Relaxed structures from a DFT study of CHF3 adsorbed on bare cubic TaN(100), distorted

They can include metastable forms and reference structures, such as a clean host or a free molecule. Learned potentials proposed many of the starting structures, and made any amorphous part.

A slab (CF3HN48Ta48), relaxed in r2SCAN+rVV10 with the first 32 atoms held:
101
Lattice="12.4087 0 0 0 12.4087 0 0 0 22" pbc="T T F"
N 0 0 5
N 3.102 0 5
N 6.204 0 5
N 9.306 0 5
Ta 1.551 1.551 5
Ta 4.653 1.551 5
Ta 7.755 1.551 5
Ta 10.858 1.551 5
N 0 3.102 5
N 3.102 3.102 5
N 6.204 3.102 5
N 9.306 3.102 5
Ta 1.551 4.653 5
Ta 4.653 4.653 5
Ta 7.755 4.653 5
Ta 10.858 4.653 5
N 0 6.204 5
N 3.102 6.204 5
N 6.204 6.204 5
N 9.306 6.204 5
Ta 1.551 7.755 5
Ta 4.653 7.755 5
Ta 7.755 7.755 5
Ta 10.858 7.755 5
N 0 9.306 5
N 3.102 9.306 5
N 6.204 9.306 5
N 9.306 9.306 5
Ta 1.551 10.858 5
Ta 4.653 10.858 5
Ta 7.755 10.858 5
Ta 10.858 10.858 5
Ta 9.166 0.001 7.114
N 4.609 1.361 7.102
N 10.853 1.377 7.146
N 1.597 1.738 7.101
N 7.762 1.721 7.144
Ta 9.45 3.095 7.114
N 1.6 4.464 7.105
N 7.773 4.479 7.139
N 4.599 4.84 7.102
N 10.842 4.823 7.143
Ta 9.161 6.209 7.114
N 4.612 7.563 7.092
N 10.847 7.585 7.144
N 1.594 7.944 7.098
N 7.759 7.926 7.144
Ta 9.444 9.307 7.115
N 1.597 10.669 7.101
N 7.762 10.688 7.148
N 4.607 11.043 7.104
N 10.848 11.027 7.145
Ta 0.149 -0.001 7.194
Ta 2.886 -0.001 7.16
Ta 6.293 0 7.234
Ta 3.32 3.097 7.16
Ta 6.056 3.105 7.193
Ta 12.322 3.102 7.23
Ta 0.147 6.203 7.193
Ta 2.883 6.206 7.163
Ta 6.288 6.204 7.228
Ta 3.32 9.304 7.161
Ta 6.053 9.304 7.203
Ta 12.319 9.306 7.231
Ta 7.631 1.438 9.242
Ta 4.772 1.478 9.222
Ta 1.432 1.627 9.221
Ta 10.985 1.665 9.244
Ta 10.983 4.533 9.241
Ta 1.427 4.571 9.223
Ta 4.779 4.744 9.223
Ta 7.627 4.774 9.242
Ta 7.622 7.633 9.247
Ta 4.761 7.686 9.234
Ta 1.423 7.831 9.219
Ta 10.98 7.871 9.242
Ta 10.984 10.741 9.242
Ta 1.43 10.779 9.22
Ta 4.774 10.945 9.223
Ta 7.629 10.978 9.246
N 9.299 0.001 9.349
N 9.318 3.098 9.347
N 9.295 6.205 9.348
N 9.316 9.308 9.346
N 3.067 0.001 9.365
N 3.137 3.106 9.359
N 3.063 6.199 9.354
N 3.13 9.307 9.352
N 6.237 3.105 9.542
N 12.372 6.201 9.542
N 6.244 9.314 9.542
N 12.377 12.407 9.546
N 6.18 0.005 9.918
N 0.024 3.098 9.921
N 0.024 9.305 9.915
N 6.202 6.193 9.962
F 4.422 7.869 11.669
H 5.93 6.731 12.375
F 4.117 5.889 12.53
C 4.893 6.966 12.605
F 4.734 7.538 13.79

A slab (CF3HN48Ta48), relaxed in r2SCAN+rVV10 with the first 32 atoms held:
101
Lattice="12.4087 0 0 0 12.4087 0 0 0 22" pbc="T T F"
N 0 0 5
N 3.102 0 5
N 6.204 0 5
N 9.306 0 5
Ta 1.551 1.551 5
Ta 4.653 1.551 5
Ta 7.755 1.551 5
Ta 10.858 1.551 5
N 0 3.102 5
N 3.102 3.102 5
N 6.204 3.102 5
N 9.306 3.102 5
Ta 1.551 4.653 5
Ta 4.653 4.653 5
Ta 7.755 4.653 5
Ta 10.858 4.653 5
N 0 6.204 5
N 3.102 6.204 5
N 6.204 6.204 5
N 9.306 6.204 5
Ta 1.551 7.755 5
Ta 4.653 7.755 5
Ta 7.755 7.755 5
Ta 10.858 7.755 5
N 0 9.306 5
N 3.102 9.306 5
N 6.204 9.306 5
N 9.306 9.306 5
Ta 1.551 10.858 5
Ta 4.653 10.858 5
Ta 7.755 10.858 5
Ta 10.858 10.858 5
N 4.603 1.361 7.1
N 10.844 1.38 7.143
N 1.596 1.743 7.1
N 7.767 1.722 7.144
Ta 9.449 3.107 7.116
N 1.592 4.465 7.103
N 7.756 4.48 7.139
N 4.607 4.84 7.103
N 10.855 4.828 7.139
Ta 9.163 6.202 7.114
N 4.603 7.566 7.101
N 10.845 7.585 7.144
N 1.6 7.946 7.099
N 7.768 7.926 7.146
Ta 9.449 9.31 7.114
N 1.598 10.671 7.102
N 7.762 10.684 7.146
N 4.604 11.045 7.103
N 10.849 11.031 7.146
Ta 9.162 12.406 7.114
Ta 0.146 0.002 7.195
Ta 2.885 0.003 7.161
Ta 3.317 3.102 7.162
Ta 6.053 3.099 7.194
Ta 12.319 3.101 7.228
Ta 0.149 6.209 7.196
Ta 2.885 6.203 7.162
Ta 6.29 6.207 7.227
Ta 3.318 9.305 7.161
Ta 6.057 9.304 7.194
Ta 12.321 9.308 7.229
Ta 6.29 12.407 7.229
Ta 7.622 1.431 9.242
Ta 4.77 1.47 9.221
Ta 1.434 1.621 9.22
Ta 10.983 1.663 9.238
Ta 10.977 4.542 9.234
Ta 1.429 4.576 9.223
Ta 4.774 4.735 9.223
Ta 7.629 4.767 9.234
Ta 7.625 7.639 9.243
Ta 4.771 7.679 9.222
Ta 1.433 7.833 9.221
Ta 10.987 7.874 9.242
Ta 10.984 10.741 9.243
Ta 1.43 10.78 9.222
Ta 4.772 10.936 9.223
Ta 7.627 10.974 9.243
N 9.294 0.001 9.348
N 9.311 3.103 9.341
N 9.297 6.205 9.34
N 9.317 9.307 9.347
N 3.135 3.102 9.362
N 3.066 6.205 9.366
N 3.137 9.309 9.364
N 3.065 12.405 9.368
N 12.373 -0.001 9.55
N 6.233 3.1 9.543
N 12.376 6.206 9.547
N 6.237 9.306 9.546
N 6.177 -0.001 9.924
N 0.034 3.093 9.906
N 6.174 6.21 9.924
N 0.026 9.306 9.921
F 10.437 4.679 11.918
F 8.251 4.627 11.998
F 9.406 2.871 12.553
C 9.375 4.196 12.603
H 9.408 4.56 13.63

A slab (CF3HN48Ta48), relaxed in r2SCAN+rVV10 with the first 32 atoms held:
101
Lattice="12.4087 0 0 0 12.4087 0 0 0 22" pbc="T T F"
N 0 0 5
N 3.102 0 5
N 6.204 0 5
N 9.306 0 5
Ta 1.551 1.551 5
Ta 4.653 1.551 5
Ta 7.755 1.551 5
Ta 10.858 1.551 5
N 0 3.102 5
N 3.102 3.102 5
N 6.204 3.102 5
N 9.306 3.102 5
Ta 1.551 4.653 5
Ta 4.653 4.653 5
Ta 7.755 4.653 5
Ta 10.858 4.653 5
N 0 6.204 5
N 3.102 6.204 5
N 6.204 6.204 5
N 9.306 6.204 5
Ta 1.551 7.755 5
Ta 4.653 7.755 5
Ta 7.755 7.755 5
Ta 10.858 7.755 5
N 0 9.306 5
N 3.102 9.306 5
N 6.204 9.306 5
N 9.306 9.306 5
Ta 1.551 10.858 5
Ta 4.653 10.858 5
Ta 7.755 10.858 5
Ta 10.858 10.858 5
Ta 9.164 0.002 7.114
N 4.606 1.363 7.101
N 10.851 1.378 7.145
N 1.597 1.74 7.102
N 7.762 1.723 7.145
Ta 9.45 3.099 7.114
N 1.599 4.467 7.104
N 7.77 4.479 7.141
N 4.605 4.841 7.103
N 10.847 4.824 7.147
Ta 9.165 6.205 7.115
N 4.617 7.56 7.092
N 10.849 7.586 7.146
N 1.592 7.946 7.095
N 7.761 7.924 7.145
Ta 9.447 9.305 7.115
N 1.601 10.668 7.101
N 7.765 10.687 7.148
N 4.604 11.043 7.103
N 10.844 11.03 7.143
Ta 2.885 0.001 7.16
Ta 6.291 0 7.231
Ta 3.319 3.101 7.16
Ta 6.056 3.103 7.193
Ta 12.322 3.102 7.231
Ta 0.148 6.204 7.197
Ta 2.885 6.207 7.161
Ta 6.295 6.201 7.23
Ta 3.321 9.3 7.161
Ta 6.055 9.305 7.202
Ta 12.319 9.308 7.228
Ta 0.148 12.407 7.193
Ta 7.628 1.437 9.243
Ta 4.772 1.475 9.221
Ta 1.432 1.628 9.221
Ta 10.985 1.665 9.244
Ta 10.985 4.533 9.245
Ta 1.428 4.568 9.223
Ta 4.777 4.736 9.223
Ta 7.631 4.77 9.241
Ta 7.627 7.637 9.246
Ta 4.764 7.689 9.22
Ta 1.432 7.83 9.217
Ta 10.987 7.874 9.246
Ta 10.984 10.739 9.242
Ta 1.426 10.776 9.221
Ta 4.777 10.949 9.222
Ta 7.628 10.98 9.246
N 9.297 0.002 9.348
N 9.317 3.1 9.349
N 9.296 6.205 9.348
N 9.317 9.306 9.348
N 3.067 -0.001 9.364
N 3.137 3.102 9.363
N 3.068 6.2 9.352
N 3.134 9.31 9.35
N 6.236 3.104 9.544
N 12.374 6.2 9.545
N 6.241 9.313 9.543
N 12.376 12.407 9.544
N 6.181 0.006 9.929
N 0.024 3.098 9.925
N 6.186 6.199 9.919
N 0.021 9.31 9.929
F 4.346 7.796 11.817
F 2.16 7.757 11.965
C 3.28 8.232 12.538
F 3.258 9.557 12.497
H 3.364 7.862 13.559

A slab (CF3HN48Ta48), relaxed in r2SCAN+rVV10 with the first 32 atoms held:
101
Lattice="12.4087 0 0 0 12.4087 0 0 0 22" pbc="T T F"
N 0 0 5
N 3.102 0 5
N 6.204 0 5
N 9.306 0 5
Ta 1.551 1.551 5
Ta 4.653 1.551 5
Ta 7.755 1.551 5
Ta 10.858 1.551 5
N 0 3.102 5
N 3.102 3.102 5
N 6.204 3.102 5
N 9.306 3.102 5
Ta 1.551 4.653 5
Ta 4.653 4.653 5
Ta 7.755 4.653 5
Ta 10.858 4.653 5
N 0 6.204 5
N 3.102 6.204 5
N 6.204 6.204 5
N 9.306 6.204 5
Ta 1.551 7.755 5
Ta 4.653 7.755 5
Ta 7.755 7.755 5
Ta 10.858 7.755 5
N 0 9.306 5
N 3.102 9.306 5
N 6.204 9.306 5
N 9.306 9.306 5
Ta 1.551 10.858 5
Ta 4.653 10.858 5
Ta 7.755 10.858 5
Ta 10.858 10.858 5
N 4.605 1.365 7.105
N 10.842 1.377 7.141
N 1.599 1.739 7.103
N 7.766 1.722 7.147
Ta 9.449 3.104 7.115
N 1.587 4.458 7.092
N 7.763 4.484 7.146
N 4.612 4.844 7.095
N 10.852 4.822 7.145
Ta 9.166 6.202 7.115
N 4.603 7.566 7.102
N 10.848 7.585 7.148
N 1.601 7.94 7.103
N 7.769 7.927 7.143
Ta 9.449 9.309 7.114
N 1.598 10.669 7.101
N 7.761 10.684 7.145
N 4.607 11.046 7.102
N 10.85 11.029 7.145
Ta 9.162 12.405 7.114
Ta 0.148 0.001 7.193
Ta 2.885 -0.001 7.16
Ta 6.291 0 7.231
Ta 3.319 3.105 7.161
Ta 6.056 3.102 7.198
Ta 12.318 3.099 7.23
Ta 0.149 6.203 7.202
Ta 2.884 6.198 7.162
Ta 6.294 6.206 7.229
Ta 3.32 9.307 7.16
Ta 6.056 9.305 7.193
Ta 12.322 9.306 7.23
Ta 7.628 1.43 9.245
Ta 4.777 1.465 9.223
Ta 1.427 1.634 9.223
Ta 10.983 1.668 9.241
Ta 10.986 4.534 9.247
Ta 1.44 4.586 9.22
Ta 4.772 4.726 9.217
Ta 7.626 4.771 9.247
Ta 7.628 7.636 9.242
Ta 4.778 7.674 9.221
Ta 1.427 7.847 9.222
Ta 10.985 7.878 9.246
Ta 10.985 10.744 9.243
Ta 1.432 10.781 9.221
Ta 4.772 10.934 9.221
Ta 7.628 10.972 9.244
N 9.317 3.103 9.348
N 9.296 6.204 9.347
N 9.316 9.309 9.348
N 9.296 12.406 9.349
N 3.067 0 9.362
N 3.137 3.097 9.352
N 3.071 6.207 9.35
N 3.138 9.305 9.364
N 12.377 0.002 9.544
N 6.239 3.098 9.547
N 12.372 6.211 9.543
N 6.237 9.305 9.544
N 0.018 3.097 9.92
N 6.183 6.207 9.928
N 0.023 9.312 9.929
N 6.18 12.404 9.926
F 1.87 4.692 11.821
F 4.057 4.644 11.956
C 2.941 5.118 12.539
F 2.968 6.442 12.509
H 2.861 4.739 13.557

A slab (CF3HN48Ta48), relaxed in rev-vdW-DF2 with the first 32 atoms held:
101
Lattice="12.4534 0 0 0 12.4534 0 0 0 22.0792" pbc="T T F"
N 0 0 5.018
N 3.113 0 5.018
N 6.226 0 5.018
N 9.339 0 5.018
Ta 1.557 1.557 5.018
Ta 4.67 1.557 5.018
Ta 7.783 1.557 5.018
Ta 10.897 1.557 5.018
N 0 3.113 5.018
N 3.113 3.113 5.018
N 6.226 3.113 5.018
N 9.339 3.113 5.018
Ta 1.557 4.67 5.018
Ta 4.67 4.67 5.018
Ta 7.783 4.67 5.018
Ta 10.897 4.67 5.018
N 0 6.226 5.018
N 3.113 6.226 5.018
N 6.226 6.226 5.018
N 9.339 6.226 5.018
Ta 1.557 7.783 5.018
Ta 4.67 7.783 5.018
Ta 7.783 7.783 5.018
Ta 10.897 7.783 5.018
N 0 9.339 5.018
N 3.113 9.339 5.018
N 6.226 9.339 5.018
N 9.339 9.339 5.018
Ta 1.557 10.897 5.018
Ta 4.67 10.897 5.018
Ta 7.783 10.897 5.018
Ta 10.897 10.897 5.018
N 4.644 1.375 7.147
N 1.582 1.738 7.148
N 4.638 4.849 7.146
N 4.646 7.598 7.131
N 1.58 7.966 7.145
N 1.583 10.714 7.149
N 4.642 11.075 7.15
Ta 0.13 -0.001 7.237
Ta 2.928 -0.001 7.179
Ta 9.198 0 7.159
N 10.889 1.389 7.167
N 7.79 1.725 7.166
Ta 3.302 3.111 7.178
Ta 6.095 3.115 7.234
Ta 9.48 3.112 7.162
N 1.584 4.488 7.151
N 7.795 4.501 7.162
N 10.886 4.837 7.164
Ta 0.13 6.226 7.237
Ta 2.925 6.228 7.18
Ta 9.197 6.227 7.161
N 10.888 7.616 7.165
N 7.786 7.947 7.165
Ta 3.301 9.336 7.181
Ta 6.09 9.336 7.24
Ta 9.476 9.337 7.161
N 7.79 10.728 7.17
N 10.884 11.062 7.165
Ta 6.325 -0.001 7.26
Ta 12.353 3.113 7.26
Ta 6.323 6.224 7.258
Ta 12.35 9.34 7.26
Ta 4.758 1.529 9.265
Ta 7.685 1.474 9.277
Ta 1.468 1.571 9.264
Ta 10.992 1.635 9.276
Ta 1.465 4.65 9.266
Ta 10.99 4.586 9.273
Ta 4.763 4.706 9.264
Ta 7.684 4.76 9.278
Ta 7.684 7.691 9.28
Ta 1.461 7.797 9.262
Ta 4.747 7.758 9.265
Ta 10.988 7.862 9.273
Ta 10.992 10.814 9.274
Ta 1.467 10.88 9.264
Ta 4.761 10.942 9.265
Ta 7.683 10.99 9.279
N 3.079 0 9.436
N 9.342 0.001 9.412
N 3.145 3.115 9.417
N 9.337 3.11 9.41
N 3.078 6.223 9.428
N 9.342 6.226 9.414
N 3.14 9.344 9.41
N 9.337 9.341 9.407
N 6.252 3.115 9.606
N 12.419 6.224 9.619
N 6.259 9.347 9.593
N 12.421 12.452 9.62
N 6.193 0.006 9.809
N 0.038 3.11 9.779
N 6.202 6.222 9.838
N 0.038 9.338 9.775
F 4.466 7.917 11.79
H 6.02 6.723 12.329
C 5.045 7.052 12.714
F 4.202 6.022 12.871
F 5.142 7.725 13.864

A slab (CF3HN48Ta48), relaxed in vdW-DF2 with the first 32 atoms held:
101
Lattice="12.7711 0 0 0 12.7711 0 0 0 22.6424" pbc="T T F"
N 0 0 5.146
N 3.193 0 5.146
N 6.385 0 5.146
N 9.578 0 5.146
Ta 1.596 1.596 5.146
Ta 4.789 1.596 5.146
Ta 7.981 1.596 5.146
Ta 11.175 1.596 5.146
N 0 3.193 5.146
N 3.193 3.193 5.146
N 6.385 3.193 5.146
N 9.578 3.193 5.146
Ta 1.596 4.789 5.146
Ta 4.789 4.789 5.146
Ta 7.981 4.789 5.146
Ta 11.175 4.789 5.146
N 0 6.385 5.146
N 3.193 6.385 5.146
N 6.385 6.385 5.146
N 9.578 6.385 5.146
Ta 1.596 7.981 5.146
Ta 4.789 7.981 5.146
Ta 7.981 7.981 5.146
Ta 11.175 7.981 5.146
N 0 9.578 5.146
N 3.193 9.578 5.146
N 6.385 9.578 5.146
N 9.578 9.578 5.146
Ta 1.596 11.175 5.146
Ta 4.789 11.175 5.146
Ta 7.981 11.175 5.146
Ta 11.175 11.175 5.146
Ta 9.509 0.132 7.335
N 4.74 1.425 7.327
N 1.648 1.763 7.328
Ta 9.654 3.055 7.334
N 1.657 4.583 7.327
N 8.041 4.675 7.347
N 4.722 4.993 7.324
Ta 9.497 6.504 7.329
N 4.742 7.803 7.317
N 1.649 8.149 7.327
Ta 9.655 9.46 7.328
N 1.66 10.964 7.322
N 4.73 11.374 7.329
N 11.274 1.433 7.385
N 7.887 1.754 7.377
Ta 3.433 3.201 7.378
Ta 6.203 3.224 7.403
N 11.12 4.884 7.355
Ta 0.18 6.355 7.407
Ta 2.947 6.37 7.38
N 11.252 7.814 7.39
N 7.901 8.148 7.388
Ta 3.435 9.589 7.377
Ta 6.205 9.605 7.417
N 8.034 11.078 7.359
N 11.124 11.279 7.353
Ta 0.185 12.739 7.407
Ta 2.954 12.756 7.378
Ta 6.436 0.014 7.513
Ta 12.723 3.175 7.511
Ta 6.439 6.401 7.497
Ta 12.719 9.559 7.505
Ta 4.933 1.512 9.549
Ta 11.315 4.621 9.543
Ta 1.443 4.653 9.549
Ta 4.945 4.935 9.544
Ta 7.834 4.951 9.537
Ta 4.915 7.907 9.537
Ta 1.441 8.076 9.548
Ta 1.447 11.042 9.543
Ta 11.321 11.016 9.541
Ta 7.844 11.341 9.549
N 3.183 0.002 9.593
N 9.556 0.004 9.605
Ta 7.845 1.471 9.568
Ta 1.454 1.689 9.55
Ta 11.319 1.722 9.573
N 3.203 3.188 9.588
N 9.608 3.183 9.604
N 3.179 6.386 9.587
N 9.535 6.394 9.598
Ta 7.824 7.842 9.577
Ta 11.316 8.117 9.574
N 3.198 9.566 9.582
N 9.616 9.579 9.596
Ta 4.945 11.323 9.55
N 6.419 3.214 9.788
N 12.725 6.36 9.789
N 6.434 9.612 9.789
N 12.74 12.75 9.795
N 6.371 0.023 10.293
N 0.017 3.174 10.295
N 6.384 6.383 10.335
N 0.018 9.566 10.293
F 4.525 8.183 12.107
H 5.974 6.906 12.764
C 5.051 7.352 13.124
F 4.108 6.416 13.394
F 5.231 8.135 14.212
